Relaxed structures: I4mm BaSrTi2O6(100) [perovskite (110)] on Fm-3m PbTe(110)

2 cells of BaSrTi2O6(100) on 3 of PbTe(110), with [001] along [1-1-2]; the film is strained by +1.1% and +0.5% in the plane and +0.2% along its normal. The learned potential PET-MAD placed the film on the substrate, for up to three pairs of terminations. DFT then relaxed up to 6 Å on each side of the interface, with the rest of the substrate held and the rest of the film rigid, and the same atoms of each slab alone.

The interface (14 Ba, 84 O, 30 Pb, 14 Sr, 30 Te and 28 Ti atoms), relaxed in r2SCAN+rVV10:
200
Lattice="4.6017 6.5078 0 -9.2034 6.5078 0 0 0 56" pbc="T T F"
Te -6.905 6.439 7.101
Te -2.303 6.439 7.101
Te 2.298 6.439 7.101
Pb -2.302 3.416 7.278
Pb 2.299 3.416 7.278
Pb -2.302 9.924 7.278
Pb -4.602 6.506 9.208
Pb 0 6.506 9.208
Pb 4.601 6.506 9.208
Te -0.003 3.228 9.331
Te -4.604 9.736 9.331
Te -0.003 9.736 9.331
Pb -2.301 3.254 11.742
Pb 2.301 3.254 11.742
Te -6.902 6.508 11.742
Te -2.301 6.508 11.742
Te 2.301 6.508 11.742
Pb -2.301 9.762 11.742
Pb 0 0 14.043
Te -4.602 3.254 14.043
Te 0 3.254 14.043
Pb -4.602 6.508 14.043
Pb 0 6.508 14.043
Te -4.602 9.762 14.043
Pb -2.301 3.254 16.344
Pb 2.301 3.254 16.344
Te -6.902 6.508 16.344
Te -2.301 6.508 16.344
Te 2.301 6.508 16.344
Pb -2.301 9.762 16.344
Pb 0 0 18.645
Te -4.602 3.254 18.645
Te 0 3.254 18.645
Pb -4.602 6.508 18.645
Pb 0 6.508 18.645
Te -4.602 9.762 18.645
Pb -2.301 3.254 20.945
Pb 2.301 3.254 20.945
Te -6.902 6.508 20.945
Te -2.301 6.508 20.945
Te 2.301 6.508 20.945
Pb -2.301 9.762 20.945
Pb 0 0 23.246
Te -4.602 3.254 23.246
Te 0 3.254 23.246
Pb -4.602 6.508 23.246
Pb 0 6.508 23.246
Te -4.602 9.762 23.246
Te -2.207 6.479 25.495
Te -6.952 6.498 25.601
Pb -6.923 9.721 25.63
Pb -2.305 9.681 25.609
Te 2.359 6.52 25.704
Pb -2.271 3.269 25.799
Te -4.663 9.692 27.61
Pb -4.445 6.39 27.738
Pb -4.511 12.684 27.651
Te -0.115 9.689 27.84
Pb 0.139 6.514 27.893
Te 0.166 3.372 28.223
O -2.954 5.687 29.746
O -5.42 7.246 29.797
O 1.584 7.03 29.889
O -2.954 10.304 30.088
Ba -5.323 4.784 30.908
Sr -3.047 7.986 30.932
Ba -0.749 1.529 30.973
O -0.754 6.445 31.041
O -3.052 3.147 31.113
Ti -2.039 4.923 31.055
O -7.776 6.427 31.099
Ti 0.6 7.93 31.103
Ti -6.328 7.967 31.123
O -5.485 9.72 31.113
Sr 1.55 4.784 31.179
Ti -4.002 11.161 31.168
O -0.684 3.958 32.324
O 3.638 5.679 32.328
O -0.944 8.901 32.279
O 1.474 2.363 32.372
O -3.05 5.591 32.466
O -5.386 7.208 32.486
O 1.462 7.319 32.57
O -3.163 10.616 32.685
O -0.793 1.522 33.81
Sr -2.958 3.167 33.822
Ti 0.465 3.156 33.757
O -5.347 4.744 33.807
Sr -7.605 6.437 33.846
Ba -0.724 6.401 33.831
Ti 2.811 6.405 33.833
O -3.097 7.994 33.831
Ti -1.766 9.674 33.792
O 1.518 4.762 33.851
Ti -4.108 6.437 33.898
Ba -5.352 9.667 33.865
O 1.529 2.312 35.178
O -0.82 3.971 35.198
O -3.084 5.603 35.222
O 3.861 5.59 35.169
O -5.369 7.197 35.23
O -0.75 8.827 35.153
O 1.539 7.189 35.274
O -3.053 10.426 35.302
Ba -0.7 1.518 36.611
O -3.084 3.127 36.609
Ba -5.301 4.772 36.611
Ti -1.78 4.772 36.612
Sr 1.637 4.775 36.615
O -7.686 6.38 36.609
O -0.808 6.397 36.609
Ti -6.382 8.026 36.612
Sr -2.965 8.028 36.615
Ti 0.522 8.025 36.612
O -5.41 9.651 36.609
Ti -4.08 11.279 36.612
O 1.513 2.333 38.022
O -0.794 3.965 37.998
O -3.088 5.587 38.022
O 3.81 5.592 38.016
O -5.396 7.219 37.998
O 1.516 7.214 37.988
O -0.792 8.846 38.016
O -3.086 10.467 37.988
O -0.808 1.517 39.402
Sr -2.965 3.148 39.408
Ti 0.522 3.144 39.405
O -5.41 4.771 39.402
O 1.518 4.753 39.402
Sr -7.566 6.402 39.408
Ti -4.08 6.398 39.405
Ba -0.7 6.399 39.405
Ti 2.821 6.399 39.405
O -3.084 8.007 39.402
Ba -5.301 9.653 39.405
Ti -1.78 9.653 39.405
O 1.516 2.333 40.782
O -0.792 3.965 40.809
O -3.086 5.587 40.782
O 3.808 5.592 40.791
O -5.394 7.219 40.809
O 1.513 7.214 40.815
O -0.794 8.846 40.791
O -3.088 10.468 40.815
Ba -0.7 1.518 42.198
O -3.084 3.127 42.195
Ba -5.301 4.772 42.198
Ti -1.78 4.772 42.198
Sr 1.637 4.775 42.201
O -7.686 6.38 42.195
O -0.808 6.397 42.196
Ti -6.382 8.026 42.198
Sr -2.965 8.028 42.201
Ti 0.522 8.025 42.198
O -5.41 9.651 42.196
Ti -4.08 11.279 42.198
O 1.513 2.333 43.608
O -0.794 3.965 43.584
O -3.088 5.587 43.608
O 3.81 5.592 43.603
O -5.396 7.219 43.584
O 1.516 7.214 43.575
O -0.792 8.846 43.603
O -3.086 10.467 43.575
O -0.819 1.516 44.987
Ti 0.526 3.143 45.01
Sr -2.996 3.184 44.964
O 1.537 4.734 44.995
O -5.42 4.77 44.987
Sr -7.598 6.438 44.964
Ti -4.076 6.397 45.01
Ba -0.703 6.407 44.953
Ti 2.76 6.481 44.991
O -3.064 7.987 44.995
Ba -5.305 9.661 44.953
Ti -1.842 9.735 44.991
O -0.858 3.98 46.213
O -5.46 7.233 46.213
O -0.6 8.828 46.222
O -5.201 12.082 46.222
O 1.403 2.397 46.492
O -3.199 5.651 46.492
O 1.683 7.054 46.552
O -2.919 10.308 46.552
Ti -1.611 4.64 47.711
Sr 1.626 4.753 47.712
O -0.796 6.395 47.707
Ti -6.213 7.894 47.711
Sr -2.976 8.007 47.712
Ti 0.238 8.179 47.693
O -5.398 9.649 47.707
Ti -4.364 11.433 47.693
O -3.021 3.121 47.801
O -7.623 6.375 47.801
Ba -0.738 1.508 47.949
Ba -5.34 4.762 47.949
O -0.494 3.942 48.858
O 3.724 5.565 48.877
O -5.095 7.196 48.858
O -0.878 8.819 48.877

The strained slab of I4mm BaSrTi2O6(100) [perovskite (110)] alone (14 Ba, 84 O, 14 Sr and 28 Ti atoms), relaxed in r2SCAN+rVV10:
140
Lattice="4.6017 6.5078 0 -9.2034 6.5078 0 0 0 32" pbc="T T F"
O 1.536 2.486 6.551
O -3.065 5.739 6.551
O 1.673 6.994 6.56
O -2.929 10.248 6.56
Ba -0.697 1.501 7.478
Ba -5.298 4.755 7.478
O -3.016 3.114 7.615
O -7.618 6.368 7.615
Sr 1.585 4.747 7.693
Ti -2.054 4.91 7.706
O -0.706 6.371 7.694
Ti 0.66 7.834 7.702
Sr -3.017 8.001 7.693
Ti -6.656 8.164 7.706
O -5.308 9.625 7.694
Ti -3.941 11.088 7.702
O -0.549 3.825 8.87
O 3.709 5.651 8.869
O -5.151 7.079 8.87
O -0.892 8.905 8.869
O -2.942 5.432 9.201
O 1.508 7.309 9.211
O -7.543 8.686 9.201
O -3.094 10.562 9.211
O -0.737 1.476 10.399
Sr -2.965 3.133 10.431
Ti 0.462 3.182 10.418
O -5.338 4.73 10.399
O 1.559 4.719 10.408
Sr -7.566 6.387 10.431
Ti -4.139 6.435 10.418
Ba -0.698 6.388 10.446
Ti 2.87 6.394 10.388
O -3.042 7.973 10.408
Ba -5.3 9.642 10.446
Ti -1.732 9.648 10.388
O 3.896 5.556 11.74
O -0.706 8.809 11.74
O 1.538 2.336 11.847
O -0.778 3.94 11.758
O -3.063 5.59 11.847
O -5.38 7.194 11.758
O 1.576 7.155 11.875
O -3.026 10.409 11.875
Ba -0.677 1.501 13.197
O -3.061 3.109 13.194
Ba -5.278 4.754 13.197
Ti -1.757 4.755 13.197
Sr 1.66 4.757 13.2
O -7.663 6.363 13.194
O -0.785 6.38 13.194
Ti -6.359 8.008 13.197
Sr -2.942 8.011 13.2
Ti 0.545 8.008 13.197
O -5.387 9.634 13.194
Ti -4.057 11.261 13.197
O 1.536 2.316 14.607
O -0.771 3.948 14.583
O -3.066 5.57 14.607
O 3.833 5.575 14.601
O -5.373 7.202 14.583
O 1.539 7.196 14.574
O -0.769 8.829 14.601
O -3.063 10.45 14.574
O -0.785 1.499 15.988
Sr -2.942 3.13 15.993
Ti 0.545 3.127 15.99
O 1.541 4.736 15.988
O -5.387 4.753 15.988
Sr -7.544 6.384 15.993
Ti -4.057 6.381 15.99
Ba -0.677 6.381 15.99
Ti 2.844 6.382 15.991
O -3.061 7.99 15.988
Ba -5.278 9.635 15.99
Ti -1.757 9.635 15.991
O 1.539 2.315 17.367
O -0.769 3.948 17.395
O -3.063 5.569 17.367
O 3.831 5.574 17.376
O -5.371 7.202 17.395
O 1.536 7.196 17.4
O -0.771 8.828 17.376
O -3.065 10.45 17.4
Ba -0.677 1.501 18.783
O -3.061 3.109 18.781
Ba -5.278 4.754 18.783
Ti -1.757 4.755 18.784
Sr 1.66 4.757 18.787
O -7.663 6.363 18.781
O -0.785 6.38 18.781
Ti -6.359 8.008 18.784
Sr -2.942 8.011 18.787
Ti 0.545 8.008 18.783
O -5.387 9.634 18.781
Ti -4.057 11.261 18.783
O 1.536 2.316 20.194
O -0.771 3.948 20.169
O -3.066 5.57 20.194
O 3.833 5.575 20.188
O -5.373 7.202 20.169
O 1.539 7.196 20.16
O -0.769 8.829 20.188
O -3.063 10.45 20.16
Sr -2.974 3.167 21.549
Sr -7.575 6.421 21.549
Ba -0.68 6.39 21.538
Ba -5.282 9.644 21.538
O -0.796 1.499 21.573
Ti 0.549 3.125 21.595
O 1.56 4.716 21.58
O -5.397 4.753 21.573
Ti -4.053 6.379 21.595
Ti 2.783 6.464 21.577
O -3.042 7.97 21.58
Ti -1.819 9.718 21.577
O -0.835 3.962 22.799
O -5.437 7.216 22.799
O -0.577 8.811 22.807
O -5.179 12.065 22.807
O 1.426 2.38 23.077
O -3.176 5.634 23.077
O 1.705 7.037 23.137
O -2.896 10.29 23.137
Ti -1.589 4.623 24.296
Sr 1.649 4.736 24.297
O -0.773 6.378 24.292
Ti -6.19 7.877 24.296
Sr -2.953 7.99 24.297
Ti 0.26 8.162 24.278
O -5.375 9.632 24.292
Ti -4.341 11.416 24.278
O -2.998 3.104 24.386
O -7.6 6.357 24.386
Ba -0.715 1.491 24.534
Ba -5.317 4.745 24.534
O -0.471 3.924 25.444
O -5.073 7.178 25.444
O 3.747 5.548 25.462
O -0.855 8.802 25.462
